Relaxed structures from a DFT study of HfCp(NMe2)3 adsorbed on Mo(110), with half a layer of O in threefold hollows (2×1)

They can include metastable forms and reference structures, such as a clean host or a free molecule. Learned potentials proposed many of the starting structures, and made any amorphous part.

A slab (C11H23HfMo64N3O8), relaxed in vdW-DF2 with the first 32 atoms held:
110
Lattice="11.1831 0 0 -3.7277 10.5435 0 0 0 32.8576" pbc="T T F"
Mo 0.932 1.318 5.134
Mo 3.727 1.318 5.134
Mo 6.523 1.318 5.134
Mo 9.319 1.318 5.134
Mo 0 3.954 5.134
Mo 2.796 3.954 5.134
Mo 5.592 3.954 5.134
Mo 8.387 3.954 5.134
Mo -0.932 6.59 5.134
Mo 1.864 6.59 5.134
Mo 4.66 6.59 5.134
Mo 7.456 6.59 5.134
Mo -1.864 9.226 5.134
Mo 0.932 9.226 5.134
Mo 3.727 9.226 5.134
Mo 6.523 9.226 5.134
Mo 0 0 7.417
Mo 2.796 0 7.417
Mo 5.592 0 7.417
Mo 8.387 0 7.417
Mo -0.932 2.636 7.417
Mo 1.864 2.636 7.417
Mo 4.66 2.636 7.417
Mo 7.456 2.636 7.417
Mo -1.864 5.272 7.417
Mo 0.932 5.272 7.417
Mo 3.727 5.272 7.417
Mo 6.523 5.272 7.417
Mo -2.796 7.907 7.417
Mo 0 7.907 7.417
Mo 2.796 7.907 7.417
Mo 5.592 7.907 7.417
Mo 3.713 1.343 9.669
Mo 6.517 1.326 9.722
Mo 9.337 1.31 9.711
Mo -0.012 3.955 9.72
Mo 2.76 3.998 9.691
Mo 5.577 3.984 9.737
Mo 8.363 3.971 9.657
Mo -0.924 6.577 9.742
Mo 1.856 6.577 9.71
Mo 4.674 6.599 9.739
Mo 7.447 6.601 9.68
Mo 0.898 9.248 9.656
Mo 3.72 9.237 9.711
Mo -1.88 9.258 9.738
Mo 6.52 9.262 9.694
Mo 0.942 1.319 9.763
Mo 5.444 0.084 11.927
Mo 4.531 2.767 11.906
Mo 10.11 2.768 11.879
Mo 9.232 5.336 11.944
Mo 2.647 8.032 11.856
Mo 8.241 8.025 11.911
Mo 1.869 2.586 11.955
Mo 7.494 2.59 11.978
Mo 6.577 5.236 11.999
Mo 0 7.846 11.971
Mo 5.604 7.838 11.979
Mo -0.912 10.528 11.993
Mo 4.678 10.482 11.981
Mo 3.631 5.332 12.094
Mo 1.011 5.206 12.202
Mo 7.249 10.491 12.305
O 6.926 0.899 13.117
O 6.043 3.542 13.131
O -1.38 8.845 13.112
O 4.122 8.796 13.085
O -0.552 6.206 13.189
O 5.186 6.216 13.205
O 1.45 1.02 13.325
O 0.441 3.36 13.357
N 2.449 5.546 13.956
H 1.876 7.611 14.177
H 3.01 3.543 14.453
H 3.415 1.334 14.604
H 8.845 4.015 14.635
N 6.948 10.387 14.75
C 2.311 6.792 14.758
H 8.538 0.037 14.871
C 2.929 4.518 14.923
Hf 0.327 1.953 15.029
H -2.255 9.568 15.048
H 3.285 7.12 15.137
H 7.624 8.375 15.08
H 5.412 8.942 15.095
H 3.927 4.791 15.291
C 5.615 9.994 15.303
C -3.274 9.396 15.366
C 9.423 3.626 15.458
H 1.634 6.62 15.605
C 3.353 1.179 15.676
H -0.162 5.15 15.692
H 2.254 4.444 15.783
H 3.629 0.132 15.877
H 8.311 1.781 15.977
C -0.613 4.232 16.034
N 2.004 1.478 16.21
H 4.113 1.817 16.152
C 9.148 2.431 16.162
H 5.608 10.127 16.393
H -3.327 9.466 16.46
C -0.187 3.419 17.116
C 10.127 2.288 17.189
C 2.09 1.313 17.677
H 0.645 3.627 17.768
H 2.511 0.326 17.916
H 10.156 1.5 17.925
H 2.756 2.065 18.128
H 1.122 1.379 18.16
